Relaxed structures from a DFT study of interstitial H near the interface of SiO2 on the polar faces of GaN

They can include metastable forms and reference structures, such as a clean host or a free molecule. Learned potentials proposed many of the starting structures, and made any amorphous part.

A periodic cell (Ga79H7N75O73Si33, charge -1), relaxed in r2SCAN:
267
Lattice="11.4786 0 0 -0.4415 11.4701 0 0.483 -0.349 25.1699" pbc="T T T"
N 2.394 8.903 0.296
N 8.463 7.223 0.512
N 4.593 11.146 0.612
N 9.364 4.189 0.685
N 3.18 5.783 0.744
N 0.078 6.427 0.659
N 5.418 8.016 0.685
N 6.239 4.898 0.758
N 10.641 9.62 0.753
N 7.698 10.379 0.839
N 1.872 0.411 0.852
N 10.302 1.208 0.916
N 7.185 1.943 0.907
N 1.01 3.453 0.867
N 4.089 2.738 0.987
Ga 10.321 7.774 1.248
Ga 4.072 9.364 1.176
Ga 11.112 4.727 1.348
Ga 8.013 5.457 1.26
Ga 1.78 7.17 1.303
Ga 7.203 8.559 1.321
Ga 1.004 9.961 1.337
Ga 6.745 0.133 1.393
Ga 3.686 0.886 1.352
Ga 8.966 2.45 1.437
Ga 4.969 6.219 1.377
Ga 0.572 1.678 1.504
Ga 5.863 3.201 1.533
Ga 2.748 4.035 1.454
Ga 9.434 10.909 1.493
H 0.744 8.345 1.953
N 4.075 9.32 3.206
N 3.679 0.903 3.342
N 11.143 4.735 3.319
N 8.062 5.504 3.259
N 4.995 6.257 3.326
N 1.94 6.996 3.348
N 10.24 7.786 3.263
N 7.182 8.546 3.281
N 6.745 0.128 3.357
N 0.578 1.696 3.431
N 8.947 2.448 3.396
N 2.771 3.974 3.392
N 1.027 10.137 3.351
N 9.412 10.854 3.422
N 5.869 3.2 3.45
Ga 0.131 6.535 3.906
Ga 8.505 7.272 3.933
Ga 5.4 8.058 3.911
Ga 2.325 8.813 3.927
Ga 10.754 9.553 3.946
Ga 1.913 0.408 3.99
Ga 10.288 1.179 4.022
Ga 7.188 1.907 4.012
Ga 4.085 2.682 4.006
Ga 0.996 3.49 3.997
Ga 9.378 4.252 3.961
Ga 6.324 5.006 3.979
Ga 3.237 5.754 3.987
Ga 7.632 10.321 3.969
Ga 4.53 11.077 3.951
N 0.998 3.47 5.94
N 9.374 4.248 5.921
N 6.312 5.005 5.936
N 3.246 5.752 5.938
N 0.124 6.524 5.896
N 8.502 7.28 5.909
N 5.425 8.053 5.899
N 2.352 8.832 5.911
N 10.745 9.563 5.915
N 7.635 10.326 5.933
N 4.545 11.09 5.929
N 1.898 0.4 5.953
N 10.286 1.168 5.978
N 7.175 1.918 5.955
N 4.083 2.694 5.966
Ga 8.941 2.456 6.538
Ga 11.149 4.738 6.535
Ga 1.911 7.037 6.499
Ga 10.27 7.795 6.536
Ga 9.415 10.823 6.545
Ga 6.754 0.129 6.566
Ga 3.658 0.896 6.564
Ga 0.593 1.682 6.573
Ga 5.861 3.221 6.557
Ga 2.754 3.99 6.568
Ga 8.058 5.513 6.592
Ga 4.994 6.274 6.581
Ga 7.186 8.549 6.567
Ga 4.111 9.311 6.572
Ga 1.018 10.087 6.569
N 1.934 7.043 8.44
N 6.767 0.136 8.532
N 3.65 0.9 8.523
N 0.606 1.67 8.538
N 8.924 2.453 8.473
N 5.848 3.228 8.513
N 2.721 4.005 8.514
N 11.144 4.713 8.487
N 10.264 7.798 8.5
N 7.2 8.556 8.543
N 9.435 10.812 8.504
N 8.038 5.508 8.565
N 4.997 6.272 8.551
N 4.132 9.313 8.558
N 1.019 10.091 8.561
Ga 10.269 1.173 9.02
Ga 0.164 6.521 9
Ga 7.168 1.946 9.132
Ga 4.055 2.727 9.07
Ga 9.376 4.219 9.133
Ga 2.337 8.793 9.14
Ga 4.55 11.128 9.129
Ga 1.91 0.395 9.224
Ga 0.979 3.46 9.192
Ga 6.271 4.983 9.243
Ga 3.219 5.772 9.179
Ga 8.515 7.284 9.199
Ga 5.465 8.026 9.211
Ga 10.75 9.544 9.203
Ga 7.676 10.339 9.169
N 10.235 1.183 10.903
N 0.23 6.521 10.87
N 3.992 2.759 10.957
N 7.13 1.954 11.087
N 9.361 4.204 11.078
N 3.232 5.765 11.109
N 2.377 8.796 11.095
N 7.744 10.365 11.123
N 4.54 11.149 11.119
N 0.906 3.431 11.222
N 8.514 7.269 11.185
N 5.49 8.05 11.24
N 1.932 0.405 11.293
N 6.222 4.954 11.262
N 10.795 9.487 11.254
Ga 4.131 9.338 11.482
Ga 11.11 4.843 11.606
Ga 6.803 0.158 11.703
Ga 3.75 1.044 11.738
Ga 0.44 1.575 11.703
Ga 8.925 2.415 11.673
Ga 5.726 3.118 11.727
Ga 10.355 7.598 11.665
Ga 9.542 10.905 11.682
Ga 2.724 4 11.8
Ga 8.022 5.449 11.773
Ga 1.899 6.998 11.789
Ga 7.276 8.617 11.892
Ga 1.1 10.032 11.915
Ga 4.919 6.266 11.962
O 10.642 6.04 13.063
O 10.962 0.32 13.196
O 4.894 2.046 13.212
H 2.738 3.943 13.325
H 1.69 6.933 13.299
O 6.659 -0.153 13.449
O 8.945 1.995 13.441
O 8.188 5.309 13.567
O 7.414 8.942 13.689
O 1.476 9.766 13.663
O 4.814 6.367 13.793
Si 9.612 5.582 14.245
Si 9.831 0.929 14.259
Si 7.082 10.361 14.407
Si 4.973 2.43 14.81
O 8.504 11.126 14.764
O 6.071 3.643 14.873
O 3.19 8.087 14.908
Si 2.398 9.499 14.94
O 10.143 4.252 14.971
O 3.552 10.655 14.954
Si 3.948 6.674 15.122
O 3.523 2.917 15.335
O 2.828 5.493 15.331
O 9.633 6.833 15.276
O 10.593 1.682 15.473
O 5.449 1.207 15.742
O 0.991 3.508 15.679
O 6.106 10.239 15.712
Si 10.903 3.208 15.936
Si 2.504 4.026 15.931
O 7.38 5.844 16.033
Si 4.746 11.088 15.972
Si 6.79 4.317 16.164
O 1.543 9.56 16.297
Si 8.528 6.949 16.438
O 4.801 6.786 16.538
O 7.918 3.297 16.703
O 8.186 8.525 16.652
O 10.499 9.871 16.832
O 5.635 4.441 17.302
O 10.366 3.357 17.475
O 2.636 4.102 17.517
Si 0.491 9.592 17.495
Si 9.024 9.657 17.478
O 4.234 10.817 17.479
O 8.114 10.982 17.668
Si 5.281 5.933 17.857
O 9.127 6.476 17.864
Si 8.834 3.208 18.048
O 0.508 8.167 18.286
O 0.901 10.807 18.502
O 6.613 6.431 18.686
O 8.591 1.822 18.824
Si 2.751 4.863 18.92
O 4.069 5.816 18.913
Si 4.883 -0.167 19.012
Si 8.017 0.322 18.985
O 9.379 9.203 18.997
O 6.426 0.293 19.125
O 8.368 4.368 19.088
Si 8.149 5.978 19.064
O 1.457 5.8 19.179
O 3.994 1.166 19.272
Si 0.993 7.301 19.576
Si 1.198 -0.136 20.04
O 2.908 3.659 19.964
O 4.047 10.047 19.977
O 2.286 8.048 20.183
O 1.645 1.404 20.266
Si 3.128 2.098 20.294
O 8.149 11.076 20.327
Si 9.438 10.107 20.353
O 8.615 6.629 20.454
O 10.698 11.109 20.461
O 11.242 7.137 20.639
Si 2.888 9.369 20.907
O 1.694 10.456 21.005
Si 9.786 7.367 21.306
O 9.496 8.954 21.466
O 3.956 2.181 21.671
O 5.311 0.019 22.344
O 3.271 8.911 22.411
Si 4.82 1.467 22.823
O 9.67 6.763 22.824
O 5.737 8.956 23.415
O 11.043 4.583 23.485
O 2.327 5.027 23.549
O 1.157 7.641 23.477
O 6.061 2.215 23.559
O 9.771 2.224 23.604
O 4.884 4.406 23.584
O 8.345 4.396 23.617
O 6.995 6.57 23.644
Si 2.321 8.714 23.742
O 7.764 -0.239 23.79
O 1.121 1.193 23.75
O 4.316 6.866 23.757
O 8.335 8.653 23.82
O 1.65 10.214 23.778
Ga 5.581 10.695 23.795
O 9.881 10.687 23.782
Ga 0.759 5.887 23.902
O 3.686 1.049 23.97
Si 9.783 3.767 24.026
Ga 6.594 3.986 23.985
Si 8.541 7.069 23.951
Ga 10.856 0.906 24.114
Si 3.759 5.378 24.122
Si 5.744 7.548 24.084
Si 8.43 10.19 24.236
Si 2.305 0.258 24.267
H 11.05 9.42 24.913
H 1.516 3.051 25.013
H 7.636 1.557 25.05
H 4.635 2.421 25.142

A periodic cell (Ga79H7N75O73Si33, charge -1), relaxed in r2SCAN:
267
Lattice="11.4786 0 0 -0.4415 11.4701 0 0.483 -0.349 25.1699" pbc="T T T"
N 2.292 8.873 0.434
N 8.457 7.225 0.512
N 3.14 5.792 0.624
N 4.595 11.094 0.614
N 9.396 4.19 0.681
N 6.316 4.886 0.668
N 0.098 6.491 0.704
N 5.39 7.972 0.705
N 1.879 0.464 0.843
N 10.7 9.576 0.837
N 10.315 1.209 0.927
N 7.171 1.951 0.929
N 4.099 2.633 0.905
N 1.064 3.493 0.89
N 7.71 10.361 0.857
Ga 8.027 5.44 1.248
Ga 1.861 7.078 1.242
Ga 4.079 9.324 1.222
Ga 10.242 7.745 1.251
Ga 7.164 8.545 1.332
Ga 1.019 10.101 1.322
Ga 6.749 0.135 1.394
Ga 3.713 0.85 1.36
Ga 8.957 2.451 1.436
Ga 11.143 4.738 1.356
Ga 4.941 6.065 1.416
Ga 0.579 1.735 1.506
Ga 5.804 3.254 1.535
Ga 2.889 4.035 1.479
Ga 9.446 10.905 1.502
H 4.476 4.553 2.145
N 1.892 7.052 3.244
N 10.243 7.782 3.249
N 4.082 9.344 3.233
N 3.666 0.903 3.345
N 11.122 4.732 3.325
N 8.041 5.506 3.252
N 7.19 8.558 3.291
N 1.014 10.078 3.289
N 6.746 0.127 3.361
N 0.569 1.677 3.433
N 8.947 2.447 3.398
N 2.701 3.97 3.443
N 4.994 6.343 3.39
N 9.412 10.854 3.429
N 5.874 3.184 3.473
Ga 3.223 5.771 3.947
Ga 0.116 6.526 3.896
Ga 8.493 7.267 3.932
Ga 2.345 8.818 3.926
Ga 10.735 9.545 3.946
Ga 1.903 0.387 3.971
Ga 10.279 1.179 4.025
Ga 7.187 1.907 4.015
Ga 4.069 2.704 4.005
Ga 0.96 3.476 4.017
Ga 9.354 4.254 3.96
Ga 6.286 5.016 3.977
Ga 5.414 8.099 3.95
Ga 7.632 10.327 3.974
Ga 4.533 11.098 3.966
N 1.886 0.386 5.934
N 9.358 4.252 5.923
N 6.296 5.01 5.942
N 3.219 5.772 5.912
N 0.119 6.527 5.883
N 8.496 7.283 5.908
N 5.423 8.076 5.934
N 2.344 8.834 5.901
N 10.74 9.561 5.909
N 7.631 10.33 5.94
N 4.537 11.1 5.94
N 10.277 1.167 5.982
N 7.171 1.917 5.965
N 4.068 2.699 5.971
N 0.972 3.463 5.959
Ga 8.932 2.458 6.542
Ga 11.132 4.74 6.538
Ga 1.899 7.043 6.505
Ga 10.262 7.793 6.534
Ga 9.408 10.825 6.548
Ga 6.749 0.134 6.574
Ga 3.643 0.902 6.561
Ga 0.582 1.674 6.575
Ga 5.851 3.223 6.554
Ga 2.736 4.001 6.551
Ga 8.041 5.516 6.593
Ga 4.975 6.285 6.567
Ga 7.186 8.556 6.581
Ga 4.102 9.323 6.584
Ga 1.009 10.083 6.574
N 1.921 7.049 8.442
N 6.758 0.138 8.54
N 3.636 0.903 8.521
N 0.599 1.667 8.54
N 8.916 2.456 8.478
N 5.838 3.23 8.514
N 2.71 4.013 8.505
N 11.13 4.72 8.489
N 4.982 6.276 8.546
N 10.256 7.799 8.498
N 9.428 10.813 8.507
N 8.026 5.512 8.568
N 7.195 8.559 8.554
N 4.118 9.319 8.567
N 1.009 10.092 8.561
Ga 10.261 1.175 9.024
Ga 0.153 6.524 9.005
Ga 7.158 1.951 9.135
Ga 4.042 2.732 9.065
Ga 9.364 4.223 9.136
Ga 2.326 8.796 9.149
Ga 4.539 11.135 9.133
Ga 1.901 0.396 9.23
Ga 0.97 3.463 9.184
Ga 6.257 4.987 9.239
Ga 3.208 5.775 9.178
Ga 8.507 7.284 9.205
Ga 5.454 8.028 9.208
Ga 10.74 9.545 9.207
Ga 7.669 10.343 9.176
N 10.226 1.185 10.906
N 0.219 6.525 10.874
N 3.98 2.761 10.955
N 7.12 1.958 11.091
N 9.35 4.206 11.08
N 3.221 5.768 11.109
N 2.366 8.8 11.103
N 7.735 10.369 11.129
N 4.53 11.153 11.123
N 0.896 3.433 11.217
N 8.505 7.27 11.19
N 5.48 8.053 11.239
N 1.922 0.406 11.298
N 6.21 4.958 11.261
N 10.785 9.488 11.257
Ga 4.122 9.341 11.482
Ga 11.1 4.844 11.606
Ga 6.794 0.161 11.707
Ga 3.74 1.049 11.741
Ga 0.431 1.579 11.702
Ga 8.915 2.417 11.676
Ga 5.714 3.122 11.726
Ga 10.345 7.599 11.672
Ga 9.533 10.908 11.687
Ga 2.713 4.002 11.797
Ga 8.011 5.449 11.775
Ga 1.888 7 11.793
Ga 7.266 8.619 11.893
Ga 1.089 10.035 11.924
Ga 4.909 6.269 11.961
O 10.633 6.035 13.067
O 10.952 0.319 13.2
O 4.878 2.047 13.215
H 2.726 3.941 13.323
H 1.678 6.932 13.303
O 8.937 1.995 13.444
O 6.651 -0.15 13.454
O 8.178 5.303 13.568
O 7.404 8.942 13.69
O 1.455 9.764 13.673
O 4.802 6.374 13.793
Si 9.601 5.578 14.247
Si 9.821 0.928 14.263
Si 7.073 10.361 14.409
Si 4.958 2.426 14.815
O 8.495 11.124 14.768
O 6.058 3.638 14.88
O 3.171 8.085 14.916
Si 2.383 9.498 14.947
O 10.131 4.251 14.981
O 3.542 10.65 14.953
Si 3.935 6.674 15.122
O 3.51 2.916 15.343
O 2.817 5.491 15.325
O 9.622 6.832 15.275
O 10.583 1.68 15.477
O 5.43 1.201 15.749
O 0.979 3.507 15.687
O 6.096 10.236 15.713
Si 10.891 3.206 15.944
Si 2.491 4.028 15.934
O 7.37 5.843 16.035
Si 4.733 11.079 15.974
Si 6.779 4.315 16.168
O 1.537 9.567 16.31
Si 8.519 6.948 16.439
O 4.79 6.784 16.538
O 7.906 3.296 16.707
O 8.182 8.525 16.655
O 10.497 9.871 16.851
O 5.626 4.442 17.307
O 10.352 3.349 17.483
O 2.622 4.12 17.519
Si 0.49 9.596 17.512
Si 9.016 9.656 17.485
O 4.223 10.79 17.48
O 8.103 10.98 17.674
Si 5.274 5.936 17.858
O 9.121 6.473 17.864
Si 8.819 3.205 18.055
O 0.521 8.175 18.31
O 0.901 10.807 18.525
O 6.607 6.436 18.685
O 8.566 1.821 18.83
Si 2.747 4.872 18.926
O 4.066 5.824 18.919
Si 4.86 -0.173 19.008
Si 7.997 0.318 18.989
O 9.366 9.2 19.006
O 6.405 0.283 19.125
O 8.357 4.369 19.093
Si 8.142 5.98 19.066
O 3.968 1.165 19.23
O 1.46 5.811 19.2
Si 0.994 7.309 19.604
O 2.903 3.66 19.959
O 4.008 10.064 20
Si 1.182 -0.13 20.057
O 2.274 8.053 20.245
O 1.639 1.408 20.273
Si 3.125 2.097 20.271
O 8.128 11.073 20.331
Si 9.421 10.109 20.358
O 8.607 6.636 20.454
O 10.676 11.121 20.462
O 11.234 7.139 20.652
Si 2.864 9.389 20.951
O 1.659 10.465 21.048
Si 9.776 7.37 21.31
O 9.49 8.96 21.473
O 3.988 2.161 21.625
O 5.389 0.009 22.309
O 3.245 8.964 22.473
Si 4.852 1.444 22.772
O 9.667 6.763 22.826
O 2.328 5.064 23.43
O 5.752 8.951 23.435
O 6.053 2.229 23.525
O 4.921 4.47 23.497
O 11.068 4.59 23.513
O 1.129 7.647 23.499
O 9.793 2.221 23.601
O 8.38 4.393 23.553
O 6.989 6.571 23.648
O 1.122 1.197 23.733
O 4.284 6.92 23.733
O 7.789 -0.239 23.813
Si 2.285 8.709 23.785
O 8.34 8.652 23.822
Ga 5.604 10.69 23.793
O 9.914 10.663 23.842
O 3.698 0.979 23.883
Ga 6.617 3.998 23.94
Ga 0.777 5.886 23.912
Si 8.532 7.067 23.947
O 1.605 10.195 23.866
Si 9.797 3.765 24.02
Si 3.758 5.398 24.032
Ga 10.862 0.902 24.129
Si 5.734 7.541 24.105
Si 2.306 0.271 24.251
Si 8.445 10.18 24.26
H 1.572 3.091 25.037
H 11.129 9.352 24.991
H 7.618 1.578 25.073
H 4.654 2.294 25.063

A periodic cell (Ga79H7N75O73Si33, charge -1), relaxed in r2SCAN:
267
Lattice="11.4786 0 0 -0.4415 11.4701 0 0.483 -0.349 25.1699" pbc="T T T"
N 8.56 7.228 0.413
N 2.272 8.863 0.436
N 5.339 8.092 0.618
N 4.576 11.131 0.602
N 9.341 4.22 0.727
N 6.234 4.813 0.695
N 3.265 5.758 0.728
N 0.14 6.486 0.741
N 10.705 9.59 0.843
N 1.873 0.471 0.856
N 10.295 1.2 0.943
N 7.194 1.898 0.924
N 1.002 3.486 0.871
N 7.706 10.297 0.863
N 4.087 2.723 0.975
Ga 10.264 7.75 1.227
Ga 4.044 9.37 1.205
Ga 7.94 5.526 1.297
Ga 1.905 7.061 1.272
Ga 1.015 10.101 1.332
Ga 6.758 0.079 1.39
Ga 3.705 0.891 1.355
Ga 2.769 4.03 1.44
Ga 11.094 4.752 1.373
Ga 5.108 6.251 1.385
Ga 7.161 8.419 1.37
Ga 0.552 1.718 1.514
Ga 8.958 2.463 1.455
Ga 5.87 3.168 1.52
Ga 9.421 10.887 1.511
H 6.789 6.783 1.934
N 10.236 7.781 3.243
N 4.082 9.324 3.224
N 3.67 0.895 3.343
N 11.145 4.724 3.339
N 8.087 5.468 3.329
N 1.887 7.053 3.264
N 1.013 10.076 3.296
N 6.742 0.133 3.361
N 0.58 1.684 3.438
N 8.948 2.438 3.415
N 5.86 3.201 3.445
N 2.759 3.983 3.38
N 4.95 6.257 3.358
N 7.19 8.593 3.361
N 9.412 10.856 3.44
Ga 0.105 6.531 3.9
Ga 8.487 7.265 3.945
Ga 5.413 8.053 3.931
Ga 2.345 8.819 3.933
Ga 10.728 9.539 3.948
Ga 1.906 0.381 3.972
Ga 10.285 1.174 4.032
Ga 7.18 1.911 4.014
Ga 4.079 2.689 4.002
Ga 0.998 3.481 4.002
Ga 9.383 4.232 3.995
Ga 6.313 5.012 3.985
Ga 3.201 5.775 3.961
Ga 7.63 10.342 4.003
Ga 4.538 11.081 3.962
N 1.89 0.382 5.934
N 0.995 3.463 5.943
N 6.298 5.003 5.948
N 3.216 5.762 5.918
N 0.119 6.524 5.888
N 8.501 7.279 5.926
N 5.416 8.054 5.92
N 2.345 8.83 5.906
N 10.741 9.557 5.913
N 4.54 11.091 5.938
N 10.284 1.164 5.989
N 7.168 1.919 5.961
N 4.072 2.694 5.963
N 9.375 4.238 5.953
N 7.632 10.338 5.966
Ga 11.148 4.733 6.542
Ga 1.897 7.039 6.51
Ga 10.263 7.79 6.543
Ga 6.747 0.135 6.582
Ga 3.648 0.894 6.559
Ga 0.59 1.674 6.572
Ga 8.935 2.448 6.551
Ga 5.853 3.22 6.561
Ga 2.746 3.994 6.564
Ga 8.05 5.509 6.596
Ga 4.976 6.273 6.574
Ga 7.182 8.551 6.574
Ga 4.106 9.312 6.579
Ga 1.009 10.08 6.576
Ga 9.413 10.821 6.559
N 1.925 7.044 8.444
N 6.758 0.137 8.547
N 3.64 0.899 8.519
N 0.603 1.666 8.537
N 8.917 2.446 8.485
N 5.84 3.224 8.518
N 2.716 4.006 8.511
N 11.141 4.713 8.493
N 4.984 6.27 8.55
N 10.259 7.795 8.506
N 9.433 10.808 8.516
N 8.029 5.505 8.572
N 7.194 8.555 8.552
N 4.122 9.313 8.564
N 1.012 10.089 8.563
Ga 10.266 1.17 9.028
Ga 0.157 6.519 9.007
Ga 7.16 1.946 9.143
Ga 4.047 2.725 9.071
Ga 9.37 4.216 9.134
Ga 2.331 8.792 9.147
Ga 4.541 11.129 9.135
Ga 1.904 0.393 9.229
Ga 0.976 3.457 9.192
Ga 6.261 4.982 9.242
Ga 3.21 5.77 9.183
Ga 8.507 7.28 9.204
Ga 5.457 8.024 9.21
Ga 10.744 9.54 9.213
Ga 7.67 10.338 9.176
N 10.231 1.182 10.909
N 0.223 6.52 10.875
N 3.984 2.756 10.959
N 7.123 1.954 11.097
N 9.355 4.201 11.077
N 3.222 5.763 11.111
N 2.369 8.795 11.101
N 7.737 10.364 11.131
N 4.532 11.147 11.125
N 0.901 3.427 11.221
N 8.507 7.266 11.192
N 5.483 8.048 11.241
N 1.926 0.404 11.294
N 6.213 4.952 11.263
N 10.788 9.484 11.26
Ga 4.124 9.336 11.486
Ga 11.104 4.838 11.605
Ga 6.796 0.157 11.71
Ga 3.743 1.043 11.745
Ga 0.434 1.573 11.709
Ga 8.919 2.414 11.678
Ga 5.717 3.117 11.731
Ga 10.348 7.594 11.672
Ga 9.535 10.904 11.689
Ga 2.717 3.998 11.801
Ga 8.015 5.443 11.772
Ga 1.89 6.996 11.794
Ga 7.268 8.615 11.897
Ga 1.092 10.032 11.917
Ga 4.911 6.264 11.961
O 10.638 6.028 13.063
O 10.957 0.319 13.203
O 4.88 2.038 13.215
H 2.729 3.939 13.326
H 1.677 6.934 13.303
O 8.942 1.995 13.446
O 6.653 -0.149 13.457
O 8.185 5.286 13.564
O 7.397 8.94 13.694
O 1.466 9.779 13.666
O 4.798 6.367 13.791
Si 9.605 5.574 14.243
Si 9.825 0.927 14.265
Si 7.073 10.361 14.414
Si 4.962 2.426 14.812
O 8.498 11.122 14.766
O 6.061 3.64 14.865
O 3.168 8.088 14.901
Si 2.391 9.506 14.938
O 10.139 4.257 14.988
O 3.553 10.655 14.951
Si 3.928 6.676 15.116
O 3.513 2.917 15.335
O 2.811 5.493 15.328
O 9.617 6.843 15.252
O 10.584 1.68 15.48
O 0.982 3.502 15.694
O 6.1 10.243 15.721
O 5.436 1.207 15.754
Si 10.894 3.206 15.948
Si 2.495 4.025 15.934
O 7.361 5.86 16.011
Si 4.736 11.087 15.98
Si 6.78 4.329 16.148
O 1.543 9.582 16.298
Si 8.515 6.962 16.415
O 4.781 6.798 16.53
O 8.188 8.54 16.637
O 7.91 3.316 16.695
O 10.502 9.891 16.833
O 5.624 4.453 17.285
O 10.351 3.349 17.486
O 2.641 4.104 17.518
Si 0.493 9.606 17.496
Si 9.021 9.672 17.467
O 4.216 10.805 17.484
O 8.108 10.996 17.663
Si 5.271 5.945 17.843
O 9.118 6.476 17.835
Si 8.814 3.216 18.048
O 0.52 8.177 18.277
O 0.909 10.809 18.517
O 6.604 6.45 18.659
O 8.55 1.834 18.822
Si 2.754 4.872 18.917
O 4.071 5.825 18.911
Si 4.86 -0.17 19.016
Si 7.997 0.325 18.981
Si 8.137 5.994 19.038
O 9.375 9.216 18.986
O 6.407 0.276 19.125
O 8.353 4.384 19.083
O 1.465 5.814 19.17
O 3.983 1.176 19.257
Si 0.992 7.31 19.57
Si 1.185 -0.12 20.046
O 2.907 3.671 19.966
O 4.003 10.065 20.002
O 2.265 8.061 20.218
O 1.641 1.417 20.262
Si 3.124 2.108 20.284
Si 9.431 10.123 20.34
O 8.133 11.08 20.322
O 8.593 6.673 20.414
O 10.675 11.148 20.441
O 11.23 7.131 20.609
Si 2.851 9.387 20.944
O 1.652 10.471 21.043
Si 9.777 7.381 21.27
O 9.526 8.974 21.448
O 3.953 2.176 21.659
O 5.329 0.019 22.326
O 3.212 8.938 22.463
Si 4.817 1.456 22.806
O 9.653 6.749 22.765
O 5.727 8.959 23.298
O 4.922 4.468 23.481
O 1.109 7.636 23.502
O 6.032 2.213 23.561
O 8.352 4.397 23.582
O 11.05 4.597 23.567
O 2.335 5.03 23.589
O 1.098 1.189 23.744
O 9.771 2.238 23.652
O 6.981 6.582 23.661
O 8.32 8.657 23.749
O 7.777 -0.253 23.84
O 4.267 6.911 23.753
Si 2.266 8.699 23.786
Ga 5.597 10.678 23.77
O 3.675 1.028 23.94
Si 8.548 7.076 23.908
O 1.617 10.201 23.87
O 9.899 10.661 23.857
Ga 6.6 3.977 23.959
Ga 0.77 5.886 23.956
Si 5.721 7.583 24.043
Ga 10.835 0.901 24.145
Si 9.767 3.785 24.072
Si 3.795 5.384 24.098
Si 2.29 0.277 24.267
Si 8.435 10.153 24.271
H 1.494 3.085 25.017
H 11.126 9.374 24.999
H 7.655 1.525 25.067
H 4.656 2.403 25.13
